Relaxed structures from a DFT study of CH3CHCHC adsorbed on Al-terminated Al3Ti(110)

They can include metastable forms and reference structures, such as a clean host or a free molecule. Learned potentials proposed many of the starting structures, and made any amorphous part.

A slab (Al66C4H5Ti18), relaxed in rev-vdW-DF2 with the first 48 atoms held:
93
Lattice="10.842 0 0 -2.7105 12.9145 0 0 0 25" pbc="T T F"
Al 1.355 2.152 6
Al 4.066 2.152 6
Al 6.776 2.152 6
Al 9.487 2.152 6
Al -1.355 6.457 6
Al 1.355 6.457 6
Al 4.066 6.457 6
Al 6.776 6.457 6
Al -1.355 10.762 6
Al 1.355 10.762 6
Al 4.066 10.762 6
Al 6.776 10.762 6
Al 0 0 7.355
Ti 2.711 0 7.355
Al 5.421 0 7.355
Ti 8.132 0 7.355
Ti 0 4.305 7.355
Al 2.71 4.305 7.355
Ti 5.421 4.305 7.355
Al 8.132 4.305 7.355
Al 0 8.61 7.355
Ti 2.711 8.61 7.355
Al 5.421 8.61 7.355
Ti 8.131 8.61 7.355
Al 1.355 2.152 8.71
Al 4.066 2.152 8.71
Al 6.776 2.152 8.71
Al 9.487 2.152 8.71
Al -1.355 6.457 8.71
Al 1.355 6.457 8.71
Al 4.066 6.457 8.71
Al 6.776 6.457 8.71
Al -1.355 10.762 8.71
Al 1.355 10.762 8.71
Al 4.066 10.762 8.71
Al 6.776 10.762 8.71
Ti 0 0 10.066
Al 2.711 0 10.066
Ti 5.421 0 10.066
Al 8.132 0 10.066
Al 0 4.305 10.066
Ti 2.71 4.305 10.066
Al 5.421 4.305 10.066
Ti 8.132 4.305 10.066
Ti 0 8.61 10.066
Al 2.711 8.61 10.066
Ti 5.421 8.61 10.066
Al 8.131 8.61 10.066
Al 1.351 2.142 11.409
Al 4.066 2.15 11.412
Al 9.483 2.148 11.409
Al 6.774 2.153 11.411
Al -1.351 6.444 11.355
Al 1.357 6.458 11.407
Al 4.075 6.458 11.382
Al -1.355 10.757 11.439
Al 1.363 10.763 11.401
Al 4.068 10.76 11.39
Al 6.788 10.759 11.436
Al 6.787 6.47 11.47
Ti 0.007 4.29 12.779
Ti 5.416 4.309 12.803
Ti 2.725 8.594 12.763
Al 5.397 8.573 12.818
Ti -0.001 12.893 12.793
Ti 5.421 12.891 12.79
Al 0.053 8.593 12.871
Ti 8.165 8.658 12.873
Al 8.132 12.9 12.934
Al 2.709 4.263 12.965
Al 8.128 4.33 13.03
Al 2.712 12.912 12.964
Al -1.291 6.447 13.959
Al 4.033 6.415 14.023
Al 4.028 10.726 14.039
Al 1.356 2.135 14.067
Al 4.072 2.141 14.072
Al 6.781 2.144 14.067
Al 9.484 2.139 14.061
Al 1.37 6.429 14.058
Al 1.394 10.727 14.058
Al 6.74 6.465 14.211
Al -1.241 10.884 14.173
Al 6.661 10.855 14.162
C 8.128 9.705 14.798
C 8.167 8.491 15.497
C 7.018 7.682 15.931
H -1.7 8.146 15.89
H 6.091 8.277 15.973
H 8.124 6.172 17.055
C 7.244 6.827 17.172
H 6.379 6.181 17.378
H 7.422 7.454 18.065

A slab (Al66C4H5Ti18), relaxed in rev-vdW-DF2 with the first 48 atoms held:
93
Lattice="10.842 0 0 -2.7105 12.9145 0 0 0 25" pbc="T T F"
Al 1.355 2.152 6
Al 4.066 2.152 6
Al 6.776 2.152 6
Al 9.487 2.152 6
Al -1.355 6.457 6
Al 1.355 6.457 6
Al 4.066 6.457 6
Al 6.776 6.457 6
Al -1.355 10.762 6
Al 1.355 10.762 6
Al 4.066 10.762 6
Al 6.776 10.762 6
Al 0 0 7.355
Ti 2.711 0 7.355
Al 5.421 0 7.355
Ti 8.132 0 7.355
Ti 0 4.305 7.355
Al 2.71 4.305 7.355
Ti 5.421 4.305 7.355
Al 8.132 4.305 7.355
Al 0 8.61 7.355
Ti 2.711 8.61 7.355
Al 5.421 8.61 7.355
Ti 8.131 8.61 7.355
Al 1.355 2.152 8.71
Al 4.066 2.152 8.71
Al 6.776 2.152 8.71
Al 9.487 2.152 8.71
Al -1.355 6.457 8.71
Al 1.355 6.457 8.71
Al 4.066 6.457 8.71
Al 6.776 6.457 8.71
Al -1.355 10.762 8.71
Al 1.355 10.762 8.71
Al 4.066 10.762 8.71
Al 6.776 10.762 8.71
Ti 0 0 10.066
Al 2.711 0 10.066
Ti 5.421 0 10.066
Al 8.132 0 10.066
Al 0 4.305 10.066
Ti 2.71 4.305 10.066
Al 5.421 4.305 10.066
Ti 8.132 4.305 10.066
Ti 0 8.61 10.066
Al 2.711 8.61 10.066
Ti 5.421 8.61 10.066
Al 8.131 8.61 10.066
Al 4.064 10.751 11.349
Al 1.349 2.149 11.384
Al 6.778 2.15 11.438
Al 9.472 2.147 11.44
Al 4.056 2.154 11.402
Al 1.359 6.449 11.409
Al 4.071 6.459 11.406
Al 6.781 6.455 11.413
Al 9.486 6.451 11.412
Al -1.364 10.762 11.382
Al 1.356 10.764 11.408
Al 6.763 10.77 11.48
Ti 0 4.279 12.795
Ti 5.423 4.287 12.793
Ti 2.707 8.6 12.777
Ti 8.139 8.611 12.804
Al -2.689 12.869 12.832
Ti -0.014 12.902 12.759
Ti 8.095 0.041 12.86
Al 8.131 4.291 12.938
Al 2.655 12.907 12.864
Al 2.715 4.306 12.96
Al 0.003 8.57 12.966
Al 5.429 8.646 13.025
Al 4.001 10.766 13.943
Al 1.398 2.128 14.024
Al -1.322 10.721 14.023
Al 4.034 2.119 14.059
Al 1.356 6.441 14.07
Al 9.485 6.442 14.071
Al 4.068 6.452 14.059
Al 6.776 6.454 14.065
Al 1.339 10.74 14.059
Al 9.593 2.231 14.164
Al 6.674 2.264 14.168
Al 6.823 10.768 14.247
C 8.143 1.072 14.812
C 5.314 12.756 15.47
H 4.302 12.462 15.806
H 0.008 0.299 15.947
C 6.4 11.877 15.986
C 7.595 12.554 16.642
H 5.965 11.123 16.666
H 8.314 11.805 17.008
H 9.991 0.26 17.5

A slab (Al66C4H5Ti18), relaxed in rev-vdW-DF2 with the first 48 atoms held:
93
Lattice="10.842 0 0 -2.7105 12.9145 0 0 0 25" pbc="T T F"
Al 1.355 2.152 6
Al 4.066 2.152 6
Al 6.776 2.152 6
Al 9.487 2.152 6
Al -1.355 6.457 6
Al 1.355 6.457 6
Al 4.066 6.457 6
Al 6.776 6.457 6
Al -1.355 10.762 6
Al 1.355 10.762 6
Al 4.066 10.762 6
Al 6.776 10.762 6
Al 0 0 7.355
Ti 2.711 0 7.355
Al 5.421 0 7.355
Ti 8.132 0 7.355
Ti 0 4.305 7.355
Al 2.71 4.305 7.355
Ti 5.421 4.305 7.355
Al 8.132 4.305 7.355
Al 0 8.61 7.355
Ti 2.711 8.61 7.355
Al 5.421 8.61 7.355
Ti 8.131 8.61 7.355
Al 1.355 2.152 8.71
Al 4.066 2.152 8.71
Al 6.776 2.152 8.71
Al 9.487 2.152 8.71
Al -1.355 6.457 8.71
Al 1.355 6.457 8.71
Al 4.066 6.457 8.71
Al 6.776 6.457 8.71
Al -1.355 10.762 8.71
Al 1.355 10.762 8.71
Al 4.066 10.762 8.71
Al 6.776 10.762 8.71
Ti 0 0 10.066
Al 2.711 0 10.066
Ti 5.421 0 10.066
Al 8.132 0 10.066
Al 0 4.305 10.066
Ti 2.71 4.305 10.066
Al 5.421 4.305 10.066
Ti 8.132 4.305 10.066
Ti 0 8.61 10.066
Al 2.711 8.61 10.066
Ti 5.421 8.61 10.066
Al 8.131 8.61 10.066
Al 1.352 2.155 11.4
Al 4.067 2.151 11.427
Al 6.772 2.155 11.448
Al 9.488 2.153 11.389
Al 1.359 6.45 11.416
Al 4.064 6.474 11.4
Al 6.778 6.474 11.403
Al 9.483 6.451 11.415
Al -1.356 10.764 11.405
Al 1.356 10.767 11.405
Al 4.069 10.764 11.407
Al 6.777 10.762 11.407
Ti 2.708 0.008 12.773
Ti 8.136 0.018 12.783
Ti -0.003 4.314 12.771
Ti 2.708 8.632 12.791
Ti 8.134 8.622 12.782
Al 8.159 4.348 12.894
Al 2.681 4.35 12.905
Al 2.71 12.895 12.884
Al 0.002 0.004 12.95
Ti 5.419 4.225 12.955
Al -0.002 8.64 12.976
Al 5.423 8.636 12.968
Al 9.523 2.173 14.03
Al 3.961 1.973 14.145
Al 1.325 2.182 14.052
Al -1.354 6.49 14.072
Al 1.351 6.491 14.075
Al 4.054 6.5 14.053
Al 6.784 6.499 14.064
Al -1.36 10.777 14.063
Al 1.346 10.782 14.065
Al 4.074 10.782 14.069
Al 6.78 10.776 14.065
Al 6.871 1.982 14.193
C 5.413 3.181 14.795
C 5.2 3.853 16.074
H 4.189 4.264 16.229
H 8.095 4.029 16.279
H 7.565 2.482 16.96
C 7.5 3.578 17.096
C 6.081 4.053 17.085
H 8.003 3.821 18.042
H 5.727 4.607 17.958
